Relaxed structures: GaAs0.25Sb0.75/Al0.9375Ga0.0625As on In0.3125Ga0.6875As(001)

Each layer is strained to the substrate's lattice, and an alloy is one quasirandom cell.

Bulk Al0.9375Ga0.0625As, strained in its (001) plane (Al0.9375Ga0.0625As), relaxed in r2SCAN+rVV10:
{"group": "P-4m2", "cell": {"a": 8.184, "c": 11.086}, "sites": [["Al", "1a", 0, 0, 0], ["Al", "1b", 0.5, 0.5, 0], ["Al", "1d", 0, 0, 0.5], ["Al", "2g", 0, 0.5, 0], ["Al", "2g", 0, 0.5, 0.4998], ["Al", "8l", 0.2499, 0.2502, 0.25], ["As", "4j", 0, 0.25, 0.375], ["As", "4j", 0, 0.2501, 0.8749], ["As", "4k", 0.2497, 0.5, 0.6253], ["As", "4k", 0.25, 0.5, 0.1249], ["Ga", "1c", 0.5, 0.5, 0.5]]}

A superlattice of the two layers (23 Al, 30 As, 25 Ga and 18 Sb atoms), relaxed in r2SCAN:
96
Lattice="8.184 0 0 0 8.184 0 0 0 35.1773" pbc="T T T"
Ga 0.003 4.098 0.694
Ga 4.086 4.068 0.737
Ga 4.007 0.023 0.824
Ga 0.078 8.181 0.787
As 2.023 0.023 2.296
Sb 6.154 0.012 2.321
Sb 2.024 4.088 2.304
Sb 6.158 4.073 2.304
Ga 1.963 1.963 3.827
Ga 2.04 6.244 3.77
Ga 6.243 2.045 3.927
Ga 6.136 6.132 3.868
As 0.032 2.027 5.369
Sb 4.079 2.03 5.368
Sb 0.022 6.149 5.415
Sb 4.065 6.154 5.417
Ga 0.003 0.115 6.899
Ga 0.022 3.97 6.881
Ga 4.094 0.028 6.991
Ga 4.077 4.064 6.967
Sb 2.027 0.058 8.534
Sb 6.161 0.062 8.531
Sb 2.028 4.026 8.538
Sb 6.16 4.032 8.529
Ga 2.032 6.135 10.021
Ga 6.153 6.151 10.036
Ga 2.046 2.04 10.225
Ga 6.136 2.03 10.239
As 0.012 2.022 11.626
As 4.076 2.024 11.63
Sb 0.013 6.157 11.62
Sb 4.079 6.153 11.62
Ga 0.077 0.095 13.149
Ga 4.092 3.977 13.086
Ga 8.183 3.993 13.054
Ga 4.003 0.111 13.17
As 2.023 0.079 14.65
Sb 6.148 0.062 14.672
Sb 6.156 4.027 14.664
Sb 2.027 4.051 14.652
Ga 2.041 6.251 16.06
Ga 1.959 1.973 16.235
Ga 6.136 6.137 16.163
Ga 6.241 2.044 16.342
Sb 0.025 6.155 17.707
Sb 4.061 6.159 17.712
As 0.034 2.027 17.786
Sb 4.072 2.028 17.772
Al 0.027 4.011 19.24
Al 0.004 0.079 19.276
Al 4.065 4.104 19.339
Al 4.092 8.174 19.378
As 2.021 0.009 20.715
As 6.166 0.01 20.706
As 2.019 4.082 20.71
As 6.162 4.085 20.659
Al 2.042 2.046 22.104
Al 6.142 2.057 22.085
Al 2.021 6.137 22.085
Al 6.164 6.129 22.066
As 4.096 6.135 23.438
As 4.097 2.049 23.471
As 8.179 2.049 23.482
As 8.18 6.135 23.486
Al 4.092 4.1 24.847
Al 4.094 8.176 24.843
Al 8.182 0 24.862
Al 0 4.092 24.865
As 6.134 0.002 26.235
As 2.05 4.093 26.239
As 6.134 4.09 26.235
As 2.05 8.183 26.239
Al 2.048 2.048 27.626
Al 6.135 2.047 27.625
Al 2.047 6.135 27.624
Ga 6.136 6.137 27.621
As 4.094 2.05 29.01
As 8.181 2.049 29.01
As 4.092 6.134 29.011
As 8.183 6.134 29.011
Al 4.095 0 30.383
Al 4.102 4.092 30.401
Al 8.173 4.094 30.405
Al 8.181 8.181 30.388
As 2.048 4.096 31.771
As 6.134 4.095 31.814
As 2.049 8.178 31.76
As 6.134 8.181 31.77
Al 2.045 2.042 33.137
Al 6.136 2.023 33.173
Al 2.057 6.141 33.154
Al 6.127 6.162 33.188
As 0.017 2.024 34.529
As 4.072 2.023 34.535
As 0.017 6.162 34.526
As 4.075 6.158 34.577
